Relaxed structures: amorphous Al39Hf33Ti28 oxide

A learned potential made each cell by melting and quenching, and DFT then relaxed it at 0 K.

A cell of the glass, with its volume free (Al14Hf12O65Ti10), relaxed in r2SCAN+rVV10:
101
Lattice="10.4713 0 0 0 10.4713 0 0 0 10.4713" pbc="T T T"
O 7.614 1.468 0.171
Ti 5.791 1.511 0.314
O 5.346 7.608 0.274
Al 9.185 2.432 0.424
Ti 6.575 5.864 0.386
Al 1.773 1.518 0.488
O 8.349 6.544 0.519
O 1.493 10.269 0.468
O 9.674 8.986 0.7
O 6.861 4.197 0.991
O 3.23 6.192 1.203
Ti 8.232 10.189 1.171
O 1.29 4.878 1.293
O 6.019 10.246 1.251
Hf 9.913 5.564 1.505
Al 1.236 8.698 1.494
O 9.309 1.107 1.824
O 9.401 3.625 1.765
Al 4.387 7.328 1.844
O 5.327 2.259 1.973
O 5.643 5.946 2.033
O 3.093 8.599 1.98
O 2.196 2.009 2.106
O 0.549 7.211 2.353
Ti 5.873 4.152 2.637
Al 2.561 5.278 2.586
O 3.895 4.03 2.799
O 7.764 9.6 2.872
O 1.132 9.84 2.94
Ti 5.777 9.844 3.025
Ti 3.587 2.191 3.107
O 4.147 0.306 3.327
O 8.998 5.943 3.313
O 5.334 8.123 3.31
Al 2.84 9.594 3.376
Hf 9.155 2.437 3.493
O 7.377 3.407 3.63
O 3.55 6.446 3.738
O 1.429 5.157 4.103
O 0.572 1.812 4.279
Hf 10.456 7.023 4.268
O 5.868 5.153 4.364
O 9.7 8.863 4.491
Al 5.225 6.818 4.641
Ti 0.457 10.439 4.613
Al 8.138 9.698 4.68
O 2.933 2.513 4.829
O 9.665 3.875 4.778
O 6.372 10.124 4.773
O 8.897 0.824 4.888
Hf 7.868 5.128 4.972
O 2.371 9.418 5.032
Al 2.709 6.036 5.25
O 5.481 2.052 5.547
Hf 1.053 3.471 5.498
O 6.758 7.039 5.687
O 9.228 6.548 5.846
O 1.389 7.074 5.864
O 4.085 7.045 6.084
Ti 4.219 3.188 6.194
O 2.867 4.555 6.173
O 0.483 10.329 6.39
Hf 6.024 0.461 6.556
O 7.895 9.56 6.582
O 7.953 4.35 6.75
Hf 2.577 8.682 6.919
O 4.263 10.112 7.024
O 5.304 4.38 7.14
O 0.483 4.698 7.071
Al 7.436 7.9 7.104
Hf 9.355 0.777 7.211
O 0.157 2.358 7.254
O 7.426 1.615 7.547
Hf 10.366 6.548 7.5
O 3.707 2.239 7.682
O 0.785 8.263 7.909
Hf 4.859 6.225 7.977
O 5.959 8.044 8.131
Hf 7.129 3.61 8.312
O 8.683 7.435 8.317
O 3.072 7.117 8.4
O 2.298 10.085 8.47
Al 3.707 0.635 8.558
Ti 0.276 3.66 8.714
O 9.782 10.378 8.895
O 6.615 5.548 9.025
Al 3.757 3.302 9.222
O 2.041 3.918 9.164
O 5.227 0.111 9.359
O 8.866 3.471 9.382
O 0.127 5.599 9.407
Ti 0.82 9.445 9.41
O 5.536 2.819 9.47
O 4.111 5.053 9.494
Al 5.84 8.947 9.72
Hf 2.228 5.925 10
Al 8.733 7.969 10.008
O 3.306 1.726 10.073
O 7.525 9.198 10.063
O 0.367 2.265 10.211
O 1.291 7.807 10.374

A cell of the glass, with its volume free (Al14Hf11O63Ti10), relaxed in r2SCAN+rVV10:
98
Lattice="10.6349 0 0 0 10.6349 0 0 0 10.6349" pbc="T T T"
Ti 1.525 9.743 0.135
O 3.278 0.119 0.318
O 0.97 4.804 0.348
O 0.37 8.45 0.53
O 7.703 1.879 0.645
O 5.036 7.885 0.604
O 6.449 10.278 0.738
O 4.016 4.961 0.779
O 6.459 5.471 0.84
Al 0.744 2.177 1.053
O 2.412 2.699 1.09
Al 8.019 6.211 1.246
O 4.789 1.76 1.412
Ti 2.266 4.726 1.526
O 8.927 10.355 1.508
O 1.14 0.486 1.599
Al 6.439 1.356 1.864
Hf 4.999 6.445 2.062
O 7.509 7.683 2.061
Ti 3.302 0.919 2.155
Al 7.481 9.422 2.16
O 10.12 2.347 2.253
O 2.87 6.472 2.324
O 8.718 5.031 2.405
O 3.791 9.978 2.701
Hf 10.179 0.386 3.026
O 6.954 2.669 3.014
Ti 8.587 3.173 3.127
O 1.296 4.638 3.064
O 6.711 0.069 3.201
O 10.407 7.072 3.279
O 5.284 5.279 3.647
O 3.146 1.812 3.746
Ti 1.697 6.34 3.803
O 5.273 7.932 3.798
Al 9.334 5.738 3.949
O 8.896 9.596 3.877
Al 3.864 8.934 4.055
O 9.065 1.554 4.327
O 2.244 8.236 4.256
O 1.081 10.625 4.309
Al 9.555 8.113 4.387
O 8.97 4.129 4.716
O 8.199 6.987 4.732
O 2.853 5.827 5.038
Hf 7.603 0.308 5.065
Al 6.512 7.555 5.053
Ti 2.367 1.2 5.217
Al 4.536 5.348 5.206
O 0.102 5.803 5.294
O 3.629 9.936 5.541
O 1.496 2.8 5.564
O 10.594 8.379 5.773
Ti 1.612 9.208 5.764
O 6.777 9.138 5.914
Hf 10.517 3.895 6.019
O 5.548 6.514 6.119
O 6.231 1.157 6.15
O 4.302 4.159 6.497
O 3.519 1.643 6.605
O 8.968 10.531 6.716
O 1.296 0.132 6.758
Hf 4.953 0.009 7.049
Ti 2.849 3.393 7.024
Hf 0.385 6.811 7.148
O 2.165 7.93 7.086
O 1.396 4.699 7.206
O 10.322 2.702 7.617
O 9.665 5.339 7.664
Hf 10.363 0.754 7.934
Al 5.693 6.668 7.889
O 7.463 7.205 7.886
Hf 7.971 9.102 7.861
O 4.705 8.245 8.237
O 9.945 8.111 8.265
O 6.36 10.042 8.564
O 6.558 5.24 8.712
Ti 2.941 7.28 8.71
O 4.205 0.563 8.808
Al 8.271 5.681 8.812
O 4.206 5.895 8.817
O 2.432 3.088 8.889
O 1.317 6.363 8.976
Hf 0.446 4.257 9.12
O 8.693 1.024 9.161
O 0.733 10.532 9.434
O 8.926 4.169 9.615
O 5.316 3.091 9.722
O 2.82 8.588 9.934
O 8.424 9.193 9.866
Al 9.742 8.051 10.046
Hf 3.729 2.02 10.092
Al 8.797 2.54 10.083
Ti 5.338 4.828 10.065
Hf 4.866 9.431 10.077
O 10.615 2.435 10.177
O 8.841 6.565 10.341
Al 8.025 0.124 10.579
